Relaxed surfaces of Ti3GeN (Cmcm)

Miller indices refer to the conventional cell with roughly a = 3.1 Å, b = 10.4 Å, c = 8.2 Å. A slab's termination, or an adsorbate's site, needn't be the most stable one. Unless it was free, the lattice is the bulk crystal's, which may come from another functional.

A (150) slab (12 Ge, 12 N and 36 Ti atoms), relaxed in r2SCAN with the first 24 atoms held:
60
Lattice="8.0653 0 0 0 9.4932 0 0 0 25.1274" pbc="T T F"
Ge 2.016 3.644 10.796
Ti 6.049 9.311 10.841
Ti 0.387 1.59 11.032
Ti 3.646 1.59 11.032
N 0 9.029 11.268
N 4.033 9.029 11.268
Ti 4.419 6.975 11.504
Ti 7.679 6.975 11.504
Ge 6.049 4.92 11.74
Ti 2.016 8.747 11.695
Ge 2.016 6.29 12.541
Ti 6.049 2.463 12.586
Ti 0.387 4.236 12.778
Ti 3.646 4.236 12.778
N 0 2.182 13.013
N 4.033 2.182 13.013
Ti 4.419 0.127 13.249
Ti 7.679 0.127 13.249
Ti 2.016 1.9 13.441
Ge 6.049 7.566 13.485
Ti 6.049 5.109 14.331
Ge 2.016 8.936 14.287
Ti 0.387 6.882 14.523
Ti 3.646 6.882 14.523
N 0.034 3.76 7.745
N 3.998 3.76 7.745
Ti 6.049 4.05 7.655
Ti 0.445 5.706 7.666
Ti 3.588 5.706 7.666
Ti 4.466 1.789 8.127
Ti 7.632 1.789 8.127
Ge 6.049 9.04 8.106
Ti 2.016 3.48 8.288
Ge 2.016 0.902 8.671
Ti 6.049 6.628 9.118
Ti 0.415 8.445 9.325
Ti 3.618 8.445 9.325
N 0.007 6.42 9.529
N 4.025 6.42 9.529
Ti 4.391 4.362 9.841
Ti 7.707 4.362 9.841
Ge 6.049 2.302 10.018
Ti 2.016 6.099 9.967
N 0.003 4.807 14.745
N 4.029 4.807 14.745
Ti 4.409 2.757 14.991
Ti 7.689 2.757 14.991
Ti 2.016 4.576 15.083
Ge 6.049 0.769 15.631
Ti 6.049 7.679 16.032
Ge 2.016 2.112 16.211
Ti 0.464 9.35 16.223
Ti 3.568 9.35 16.223
N 4.051 7.386 16.578
N 8.048 7.386 16.578
Ti 4.395 5.365 16.677
Ti 7.703 5.365 16.677
Ge 6.049 3.408 16.9
Ti 2.016 7.023 16.852
Ge 2.016 4.568 17.645
